Relaxed structures from a DFT study of these cases:
- aniline adsorbed on bare Cu(110)
- the reaction aniline → NHPh* + H* (by N-H scission) on bare Cu(110)
- the reaction aniline → C6H6N* + H* (by C-H scission) on bare Cu(110)

They can include metastable forms and reference structures, such as a clean host or a free molecule. Learned potentials proposed many of the starting structures, and made any amorphous part.

A slab (C6Cu72H7N), relaxed in r2SCAN+rVV10 with the first 24 atoms held:
86
Lattice="10.07 0 0 0 10.6809 0 0 0 27.5" pbc="T T F"
Cu 1.259 1.78 6
Cu 3.776 1.78 6
Cu 6.294 1.78 6
Cu 8.811 1.78 6
Cu 1.259 5.34 6
Cu 3.776 5.34 6
Cu 6.294 5.34 6
Cu 8.811 5.34 6
Cu 1.259 8.901 6
Cu 3.776 8.901 6
Cu 6.294 8.901 6
Cu 8.811 8.901 6
Cu 0 0 7.259
Cu 2.518 0 7.259
Cu 5.035 0 7.259
Cu 7.552 0 7.259
Cu 0 3.56 7.259
Cu 2.518 3.56 7.259
Cu 5.035 3.56 7.259
Cu 7.552 3.56 7.259
Cu 0 7.121 7.259
Cu 2.518 7.121 7.259
Cu 5.035 7.121 7.259
Cu 7.552 7.121 7.259
Cu 1.261 1.779 8.516
Cu 3.776 1.773 8.516
Cu 6.291 1.778 8.518
Cu 8.811 1.783 8.522
Cu 1.259 5.338 8.521
Cu 3.778 5.341 8.518
Cu 6.292 5.34 8.515
Cu 8.811 5.338 8.518
Cu 1.26 8.908 8.513
Cu 3.778 8.908 8.504
Cu 6.29 8.903 8.515
Cu 8.811 8.902 8.523
Cu 2.515 7.121 9.749
Cu 7.554 7.117 9.748
Cu 2.516 0.008 9.811
Cu 5.037 0.005 9.808
Cu 7.552 0.006 9.755
Cu 10.068 0.009 9.756
Cu 0.001 3.56 9.76
Cu 2.52 3.558 9.758
Cu 5.033 3.557 9.758
Cu 7.55 3.558 9.758
Cu 5.039 7.117 9.799
Cu 10.069 7.119 9.756
Cu 3.775 8.896 11.024
Cu 1.254 1.79 11.078
Cu 3.776 1.774 11.078
Cu 6.29 1.782 11.086
Cu 8.806 1.799 11.079
Cu 1.252 5.334 11.073
Cu 6.303 5.338 11.065
Cu 8.816 5.324 11.072
Cu 3.777 5.35 11.073
Cu 1.247 8.911 11.056
Cu 6.302 8.895 11.057
Cu 8.815 8.896 11.07
Cu 10.038 0.009 12.192
Cu 0.003 3.561 12.228
Cu 2.521 3.577 12.205
Cu 5.034 3.577 12.201
Cu 7.547 3.565 12.223
Cu 2.49 7.123 12.171
Cu 7.589 7.111 12.18
Cu 10.068 7.114 12.21
Cu 7.57 10.679 12.186
Cu 5.06 7.102 12.275
Cu 2.475 10.68 12.297
Cu 5.049 10.654 12.291
C 4.434 0.414 14.407
C 3.017 0.454 14.42
N 5.024 7.435 14.381
H 4.996 1.34 14.462
H 2.509 1.41 14.472
C 4.357 8.669 14.536
H 6.185 9.829 14.545
C 2.298 9.939 14.54
C 5.104 9.865 14.461
C 2.972 8.708 14.602
H 5.983 7.443 14.708
H 2.403 7.785 14.689
H 1.221 9.963 14.658
H 4.525 6.643 14.77

A slab (C6Cu72H7N), relaxed in r2SCAN+rVV10 with the first 24 atoms held:
86
Lattice="10.07 0 0 0 10.6809 0 0 0 27.5" pbc="T T F"
Cu 1.259 1.78 6
Cu 3.776 1.78 6
Cu 6.294 1.78 6
Cu 8.811 1.78 6
Cu 1.259 5.34 6
Cu 3.776 5.34 6
Cu 6.294 5.34 6
Cu 8.811 5.34 6
Cu 1.259 8.901 6
Cu 3.776 8.901 6
Cu 6.294 8.901 6
Cu 8.811 8.901 6
Cu 0 0 7.259
Cu 2.518 0 7.259
Cu 5.035 0 7.259
Cu 7.552 0 7.259
Cu 0 3.56 7.259
Cu 2.518 3.56 7.259
Cu 5.035 3.56 7.259
Cu 7.552 3.56 7.259
Cu 0 7.121 7.259
Cu 2.518 7.121 7.259
Cu 5.035 7.121 7.259
Cu 7.552 7.121 7.259
Cu 1.256 1.783 8.496
Cu 3.777 1.782 8.519
Cu 6.295 1.777 8.518
Cu 8.812 1.776 8.499
Cu 1.256 5.343 8.52
Cu 3.776 5.346 8.52
Cu 6.295 5.347 8.523
Cu 8.813 5.344 8.518
Cu 1.258 8.897 8.518
Cu 3.775 8.894 8.524
Cu 6.295 8.897 8.518
Cu 8.81 8.901 8.52
Cu 2.52 3.573 9.759
Cu 5.036 3.574 9.756
Cu 7.553 3.568 9.753
Cu 10.068 3.572 9.793
Cu -0.001 7.123 9.765
Cu 2.514 7.113 9.767
Cu 5.034 7.118 9.769
Cu 7.556 7.124 9.766
Cu 0.001 10.67 9.78
Cu 2.518 10.674 9.756
Cu 5.035 10.671 9.752
Cu 7.546 10.671 9.798
Cu 1.266 1.789 10.998
Cu 8.811 1.773 11.007
Cu 3.784 1.79 11.055
Cu 6.284 1.782 11.053
Cu 1.253 5.334 11.096
Cu 3.774 5.342 11.092
Cu 8.813 5.344 11.083
Cu 6.29 5.35 11.086
Cu 1.265 8.894 11.081
Cu 3.774 8.885 11.083
Cu 6.292 8.896 11.082
Cu 8.813 8.917 11.097
Cu 0.052 0.019 12.235
Cu 2.541 0.014 12.19
Cu 5.009 0.001 12.188
Cu 2.525 3.545 12.205
Cu 5.037 3.555 12.218
Cu 7.535 3.556 12.178
Cu 2.513 7.115 12.228
Cu 5.036 7.121 12.232
Cu 7.556 7.124 12.22
Cu 10.068 7.126 12.215
Cu 7.52 0.007 12.265
Cu 10.057 3.537 12.279
N 7.669 0.508 14.318
C 0.024 0.435 14.487
H 6.863 1.088 14.527
C 8.902 1.183 14.468
C 8.948 2.581 14.473
C 0.119 3.244 14.514
H 8.023 3.154 14.524
C 1.256 1.108 14.582
C 1.309 2.499 14.581
H 0.145 4.321 14.644
H 10.053 10.036 14.605
H 2.17 0.528 14.682
H 2.262 3.011 14.68
H 7.617 10.313 14.824

A slab (C6Cu72H7N), relaxed in r2SCAN+rVV10 with the first 24 atoms held:
86
Lattice="10.07 0 0 0 10.6809 0 0 0 27.5" pbc="T T F"
Cu 1.259 1.78 6
Cu 3.776 1.78 6
Cu 6.294 1.78 6
Cu 8.811 1.78 6
Cu 1.259 5.34 6
Cu 3.776 5.34 6
Cu 6.294 5.34 6
Cu 8.811 5.34 6
Cu 1.259 8.901 6
Cu 3.776 8.901 6
Cu 6.294 8.901 6
Cu 8.811 8.901 6
Cu 0 0 7.259
Cu 2.518 0 7.259
Cu 5.035 0 7.259
Cu 7.552 0 7.259
Cu 0 3.56 7.259
Cu 2.518 3.56 7.259
Cu 5.035 3.56 7.259
Cu 7.552 3.56 7.259
Cu 0 7.121 7.259
Cu 2.518 7.121 7.259
Cu 5.035 7.121 7.259
Cu 7.552 7.121 7.259
Cu 1.26 1.78 8.477
Cu 3.774 1.78 8.508
Cu 6.294 1.78 8.524
Cu 8.811 1.78 8.508
Cu 1.259 5.343 8.517
Cu 3.776 5.344 8.519
Cu 6.292 5.349 8.526
Cu 8.812 5.344 8.521
Cu 1.259 8.898 8.517
Cu 3.776 8.897 8.52
Cu 6.292 8.892 8.526
Cu 8.812 8.897 8.521
Cu 2.522 3.574 9.79
Cu 5.037 3.569 9.751
Cu 7.55 3.573 9.757
Cu 10.066 3.57 9.775
Cu -0.001 7.12 9.768
Cu 2.515 7.121 9.768
Cu 5.029 7.121 9.77
Cu 7.563 7.12 9.771
Cu 2.522 10.667 9.789
Cu 5.037 10.672 9.751
Cu 7.549 10.669 9.757
Cu 10.066 10.671 9.775
Cu 1.264 1.78 10.939
Cu 3.787 1.78 11.031
Cu 8.786 1.78 11.027
Cu 6.291 1.78 11.071
Cu 1.257 5.324 11.086
Cu 3.768 5.335 11.094
Cu 8.821 5.326 11.102
Cu 6.298 5.358 11.081
Cu 1.256 8.916 11.085
Cu 3.767 8.907 11.096
Cu 6.298 8.884 11.082
Cu 8.82 8.914 11.101
Cu 7.537 0.004 12.206
Cu 0.003 0.063 12.241
Cu 0.007 3.494 12.243
Cu 5.052 3.573 12.182
Cu 7.537 3.557 12.206
Cu 0.005 7.121 12.211
Cu 2.511 7.12 12.209
Cu 5.03 7.121 12.226
Cu 7.562 7.12 12.228
Cu 5.05 10.669 12.182
Cu 2.513 0.048 12.28
Cu 2.521 3.513 12.284
C 0.896 0.606 14.322
C 0.225 1.839 14.324
C 0.961 3.036 14.323
C 2.32 0.555 14.387
H 9.215 1.867 14.397
C 2.387 3.009 14.387
C 3.053 1.763 14.525
H 0.454 3.98 14.511
H 0.338 10.37 14.509
H 4.869 0.87 14.643
H 4.919 2.548 14.623
H 2.913 3.91 14.691
H 2.797 10.306 14.685
N 4.373 1.728 14.859

A slab (C6Cu72H7N), relaxed in r2SCAN+rVV10 with the first 24 atoms held:
86
Lattice="10.07 0 0 0 10.6809 0 0 0 27.5" pbc="T T F"
Cu 1.259 1.78 6
Cu 3.776 1.78 6
Cu 6.294 1.78 6
Cu 8.811 1.78 6
Cu 1.259 5.34 6
Cu 3.776 5.34 6
Cu 6.294 5.34 6
Cu 8.811 5.34 6
Cu 1.259 8.901 6
Cu 3.776 8.901 6
Cu 6.294 8.901 6
Cu 8.811 8.901 6
Cu 0 0 7.259
Cu 2.518 0 7.259
Cu 5.035 0 7.259
Cu 7.552 0 7.259
Cu 0 3.56 7.259
Cu 2.518 3.56 7.259
Cu 5.035 3.56 7.259
Cu 7.552 3.56 7.259
Cu 0 7.121 7.259
Cu 2.518 7.121 7.259
Cu 5.035 7.121 7.259
Cu 7.552 7.121 7.259
Cu 1.259 1.783 8.518
Cu 3.776 1.783 8.521
Cu 6.295 1.779 8.518
Cu 8.81 1.781 8.515
Cu 1.259 5.337 8.521
Cu 3.778 5.342 8.516
Cu 6.293 5.348 8.516
Cu 8.809 5.343 8.518
Cu 1.259 8.899 8.523
Cu 3.778 8.893 8.514
Cu 6.296 8.894 8.503
Cu 8.808 8.898 8.514
Cu 0.002 0.004 9.747
Cu 5.033 0 9.749
Cu 2.517 0.002 9.756
Cu 7.557 0.004 9.798
Cu 2.518 3.562 9.76
Cu 5.037 3.563 9.759
Cu 7.551 3.564 9.757
Cu 10.068 3.563 9.759
Cu 0 7.114 9.755
Cu 2.515 7.111 9.756
Cu 5.034 7.113 9.812
Cu 7.555 7.115 9.809
Cu 6.293 8.907 11.024
Cu 1.264 1.797 11.071
Cu 3.77 1.787 11.073
Cu 6.294 1.771 11.072
Cu 8.82 1.783 11.063
Cu 1.253 5.32 11.08
Cu 3.772 5.331 11.079
Cu 6.294 5.346 11.078
Cu 8.808 5.338 11.087
Cu 1.262 8.906 11.07
Cu 3.764 8.89 11.056
Cu 8.82 8.908 11.056
Cu 0.037 0.01 12.18
Cu 2.515 0.006 12.209
Cu 5.039 3.544 12.205
Cu 7.551 3.544 12.201
Cu 2.52 3.559 12.228
Cu 10.063 3.552 12.225
Cu 0.019 7.123 12.186
Cu 2.486 7.112 12.192
Cu 5.006 10.679 12.171
Cu 7.577 0.021 12.274
Cu 4.993 7.121 12.297
Cu 7.568 7.15 12.291
C 5.551 6.676 14.429
C 6.968 6.724 14.411
N 7.537 10.388 14.38
H 5.048 5.718 14.483
H 7.535 5.801 14.47
C 7.631 7.958 14.461
H 8.712 7.999 14.54
C 6.878 9.15 14.538
C 4.825 7.868 14.55
C 5.493 9.103 14.607
H 3.748 7.839 14.67
H 4.919 10.023 14.696
H 8.495 10.391 14.708
H 7.029 0.495 14.766

A slab (C6Cu72H7N), relaxed in r2SCAN+rVV10 with the first 24 atoms held:
86
Lattice="10.07 0 0 0 10.6809 0 0 0 27.5" pbc="T T F"
Cu 1.259 1.78 6
Cu 3.776 1.78 6
Cu 6.294 1.78 6
Cu 8.811 1.78 6
Cu 1.259 5.34 6
Cu 3.776 5.34 6
Cu 6.294 5.34 6
Cu 8.811 5.34 6
Cu 1.259 8.901 6
Cu 3.776 8.901 6
Cu 6.294 8.901 6
Cu 8.811 8.901 6
Cu 0 0 7.259
Cu 2.518 0 7.259
Cu 5.035 0 7.259
Cu 7.552 0 7.259
Cu 0 3.56 7.259
Cu 2.518 3.56 7.259
Cu 5.035 3.56 7.259
Cu 7.552 3.56 7.259
Cu 0 7.121 7.259
Cu 2.518 7.121 7.259
Cu 5.035 7.121 7.259
Cu 7.552 7.121 7.259
Cu 1.257 1.777 8.519
Cu 3.775 1.782 8.517
Cu 6.297 1.783 8.492
Cu 8.811 1.776 8.498
Cu 1.257 5.348 8.523
Cu 3.776 5.346 8.52
Cu 6.296 5.343 8.521
Cu 8.81 5.345 8.518
Cu 1.257 8.896 8.52
Cu 3.777 8.894 8.524
Cu 6.294 8.896 8.517
Cu 8.812 8.901 8.52
Cu 0 3.569 9.75
Cu 2.516 3.575 9.756
Cu 5.031 3.575 9.758
Cu 7.554 3.574 9.794
Cu 2.519 7.12 9.769
Cu 5.037 7.112 9.767
Cu 7.553 7.122 9.765
Cu 10.066 7.124 9.768
Cu 0.006 10.671 9.799
Cu 2.516 10.67 9.752
Cu 5.034 10.672 9.757
Cu 7.552 10.669 9.777
Cu 6.284 1.788 10.985
Cu 8.811 1.775 11.003
Cu 1.267 1.783 11.053
Cu 3.764 1.789 11.05
Cu 3.78 5.341 11.093
Cu 6.301 5.329 11.101
Cu 8.807 5.342 11.086
Cu 1.264 5.353 11.084
Cu 1.257 8.898 11.087
Cu 3.777 8.887 11.085
Cu 6.285 8.893 11.077
Cu 8.809 8.917 11.097
Cu 2.538 0.003 12.19
Cu 5.009 0.02 12.194
Cu 7.494 0.019 12.226
Cu 5.03 3.538 12.204
Cu 0.022 3.561 12.172
Cu 2.516 3.556 12.216
Cu 2.517 7.122 12.231
Cu 5.039 7.115 12.227
Cu 7.554 7.127 12.214
Cu 10.065 7.122 12.221
Cu 0.027 0.013 12.269
Cu 7.568 3.519 12.285
N 9.892 0.572 14.306
C 7.471 0.39 14.446
C 8.627 1.192 14.432
C 8.517 2.59 14.44
C 6.205 1.006 14.538
H 0.597 1.195 14.504
C 7.244 3.194 14.494
H 9.412 3.201 14.528
H 5.321 0.383 14.646
C 6.09 2.392 14.554
H 7.562 9.995 14.576
H 5.114 2.857 14.66
H 7.168 4.265 14.651
H 9.979 10.396 14.84

A slab (C6Cu72H7N), relaxed in r2SCAN+rVV10 with the first 24 atoms held:
86
Lattice="10.07 0 0 0 10.6809 0 0 0 27.5" pbc="T T F"
Cu 1.259 1.78 6
Cu 3.776 1.78 6
Cu 6.294 1.78 6
Cu 8.811 1.78 6
Cu 1.259 5.34 6
Cu 3.776 5.34 6
Cu 6.294 5.34 6
Cu 8.811 5.34 6
Cu 1.259 8.901 6
Cu 3.776 8.901 6
Cu 6.294 8.901 6
Cu 8.811 8.901 6
Cu 0 0 7.259
Cu 2.518 0 7.259
Cu 5.035 0 7.259
Cu 7.552 0 7.259
Cu 0 3.56 7.259
Cu 2.518 3.56 7.259
Cu 5.035 3.56 7.259
Cu 7.552 3.56 7.259
Cu 0 7.121 7.259
Cu 2.518 7.121 7.259
Cu 5.035 7.121 7.259
Cu 7.552 7.121 7.259
Cu 1.261 1.779 8.517
Cu 3.776 1.773 8.516
Cu 6.291 1.778 8.517
Cu 8.812 1.783 8.521
Cu 1.259 5.337 8.52
Cu 3.778 5.342 8.518
Cu 6.293 5.34 8.515
Cu 8.812 5.338 8.518
Cu 1.261 8.908 8.514
Cu 3.779 8.908 8.503
Cu 6.29 8.903 8.514
Cu 8.812 8.902 8.523
Cu 2.516 7.12 9.749
Cu 7.554 7.117 9.747
Cu 2.516 0.007 9.813
Cu 5.036 0.005 9.808
Cu 7.553 0.006 9.754
Cu 10.069 0.009 9.756
Cu 0.001 3.559 9.76
Cu 2.52 3.559 9.759
Cu 5.034 3.558 9.757
Cu 7.551 3.558 9.758
Cu 0 7.119 9.757
Cu 5.04 7.117 9.799
Cu 3.775 8.895 11.025
Cu 1.255 1.79 11.079
Cu 3.776 1.775 11.076
Cu 6.291 1.782 11.082
Cu 8.808 1.798 11.078
Cu 1.251 5.335 11.073
Cu 6.303 5.338 11.065
Cu 8.816 5.324 11.072
Cu 3.78 5.351 11.075
Cu 1.247 8.909 11.058
Cu 6.303 8.896 11.056
Cu 8.815 8.896 11.07
Cu 10.039 0.008 12.193
Cu 0.003 3.561 12.227
Cu 2.522 3.58 12.205
Cu 5.035 3.576 12.201
Cu 7.548 3.562 12.221
Cu 2.49 7.12 12.172
Cu 7.589 7.111 12.179
Cu 10.064 7.114 12.213
Cu 7.572 10.68 12.187
Cu 5.06 7.105 12.276
Cu 2.475 10.678 12.298
Cu 5.052 10.656 12.291
C 4.441 0.442 14.399
C 3.024 0.473 14.419
H 4.997 1.372 14.448
N 5.053 7.466 14.38
H 2.511 1.426 14.471
C 4.379 8.696 14.535
C 5.119 9.897 14.451
H 6.2 9.868 14.536
C 2.313 9.954 14.547
C 2.994 8.727 14.608
H 6.019 7.486 14.686
H 2.431 7.8 14.697
H 1.236 9.971 14.67
H 4.569 6.675 14.787

A slab (C6Cu72H7N), relaxed in r2SCAN+rVV10 with the first 24 atoms held:
86
Lattice="10.07 0 0 0 10.6809 0 0 0 27.5" pbc="T T F"
Cu 1.259 1.78 6
Cu 3.776 1.78 6
Cu 6.294 1.78 6
Cu 8.811 1.78 6
Cu 1.259 5.34 6
Cu 3.776 5.34 6
Cu 6.294 5.34 6
Cu 8.811 5.34 6
Cu 1.259 8.901 6
Cu 3.776 8.901 6
Cu 6.294 8.901 6
Cu 8.811 8.901 6
Cu 0 0 7.259
Cu 2.518 0 7.259
Cu 5.035 0 7.259
Cu 7.552 0 7.259
Cu 0 3.56 7.259
Cu 2.518 3.56 7.259
Cu 5.035 3.56 7.259
Cu 7.552 3.56 7.259
Cu 0 7.121 7.259
Cu 2.518 7.121 7.259
Cu 5.035 7.121 7.259
Cu 7.552 7.121 7.259
Cu 1.264 1.778 8.508
Cu 3.774 1.78 8.522
Cu 6.292 1.778 8.522
Cu 8.809 1.772 8.507
Cu 1.262 5.34 8.497
Cu 3.772 5.338 8.523
Cu 6.294 5.345 8.501
Cu 8.813 5.347 8.472
Cu 1.259 8.903 8.503
Cu 3.778 8.906 8.518
Cu 6.293 8.902 8.516
Cu 8.81 8.902 8.516
Cu 0.004 3.547 9.75
Cu 2.514 0.008 9.759
Cu 5.047 0.01 9.767
Cu 2.514 3.548 9.825
Cu 5.032 3.552 9.755
Cu 7.552 3.552 9.763
Cu 0.006 7.142 9.79
Cu 2.522 7.134 9.772
Cu 5.034 7.13 9.771
Cu 7.547 7.135 9.779
Cu 7.549 10.667 9.76
Cu 10.067 10.675 9.755
Cu 8.817 5.352 10.926
Cu 3.77 5.316 11.047
Cu 1.273 5.355 10.998
Cu 6.271 5.352 11.023
Cu 3.797 8.942 11.042
Cu 1.251 1.789 11.071
Cu 3.761 1.797 11.092
Cu 6.305 1.787 11.089
Cu 8.794 1.765 11.054
Cu 1.266 8.899 11.065
Cu 6.306 8.867 11.107
Cu 8.81 8.875 11.09
Cu 2.513 0.006 12.204
Cu 5.047 0.014 12.21
Cu 5.045 3.561 12.19
Cu 7.54 3.628 12.218
Cu 9.999 3.571 12.164
Cu 2.589 7.169 12.239
Cu 7.555 10.671 12.208
Cu 10.065 10.676 12.192
Cu 7.57 7.03 12.256
Cu 0.043 7.101 12.277
Cu 5.011 7.107 12.263
Cu 2.497 3.545 12.376
H 3.796 7.058 13.363
N 2.041 4.498 14.029
H 2.719 5.253 14.13
C 9.742 4.079 14.204
C 0.797 4.979 14.163
C 8.421 4.567 14.316
C 8.147 5.946 14.347
C 0.498 6.394 14.261
H 9.947 3.036 14.438
C 9.235 6.85 14.37
H 7.617 3.86 14.527
H 1.311 7.064 14.529
H 7.142 6.293 14.575
H 9.052 7.891 14.614

A slab (C6Cu72H7N), relaxed in r2SCAN+rVV10 with the first 24 atoms held:
86
Lattice="10.07 0 0 0 10.6809 0 0 0 27.5" pbc="T T F"
Cu 1.259 1.78 6
Cu 3.776 1.78 6
Cu 6.294 1.78 6
Cu 8.811 1.78 6
Cu 1.259 5.34 6
Cu 3.776 5.34 6
Cu 6.294 5.34 6
Cu 8.811 5.34 6
Cu 1.259 8.901 6
Cu 3.776 8.901 6
Cu 6.294 8.901 6
Cu 8.811 8.901 6
Cu 0 0 7.259
Cu 2.518 0 7.259
Cu 5.035 0 7.259
Cu 7.552 0 7.259
Cu 0 3.56 7.259
Cu 2.518 3.56 7.259
Cu 5.035 3.56 7.259
Cu 7.552 3.56 7.259
Cu 0 7.121 7.259
Cu 2.518 7.121 7.259
Cu 5.035 7.121 7.259
Cu 7.552 7.121 7.259
Cu 1.26 1.768 8.502
Cu 3.773 1.779 8.511
Cu 6.296 1.772 8.52
Cu 8.812 1.772 8.503
Cu 1.262 5.342 8.51
Cu 3.775 5.348 8.517
Cu 6.292 5.346 8.514
Cu 8.812 5.343 8.514
Cu 1.259 8.907 8.51
Cu 3.776 8.905 8.517
Cu 6.294 8.9 8.518
Cu 8.813 8.898 8.543
Cu 0.005 3.562 9.747
Cu 5.032 3.569 9.745
Cu 7.543 3.563 9.746
Cu 2.525 3.569 9.788
Cu 0.001 7.119 9.758
Cu 2.517 7.126 9.761
Cu 5.036 7.129 9.763
Cu 7.555 7.127 9.762
Cu 2.525 10.677 9.806
Cu 5.034 10.677 9.761
Cu 7.557 10.662 9.777
Cu 10.063 10.663 9.805
Cu 1.262 1.798 10.99
Cu 3.784 1.777 11.045
Cu 8.797 1.794 11.025
Cu 8.804 5.325 11.042
Cu 6.288 1.792 11.058
Cu 1.256 5.334 11.075
Cu 3.774 5.339 11.065
Cu 6.301 5.364 11.07
Cu 1.268 8.905 11.05
Cu 3.772 8.915 11.086
Cu 6.29 8.902 11.077
Cu 8.82 8.917 11.165
Cu 5.042 0.013 12.203
Cu 7.537 0.057 12.218
Cu 5.064 3.58 12.171
Cu 7.544 3.569 12.205
Cu 10.034 3.561 12.186
Cu 0.006 7.079 12.226
Cu 2.513 7.113 12.195
Cu 5.03 7.116 12.206
Cu 7.548 7.098 12.248
Cu 0.01 0.112 12.271
Cu 2.514 3.567 12.264
Cu 2.543 0.002 12.355
H 8.822 8.007 12.838
C 1.445 0.522 13.901
H 3.408 2.152 14.081
N 2.55 2.703 14.118
H 0.407 9.314 14.151
C 1.445 1.837 14.428
C 0.385 10.379 14.371
H 2.657 3.43 14.818
C 9.416 0.186 15.185
C 0.425 2.331 15.231
H 8.621 10.198 15.493
C 9.423 1.51 15.585
H 0.466 3.355 15.592
H 8.619 1.909 16.191
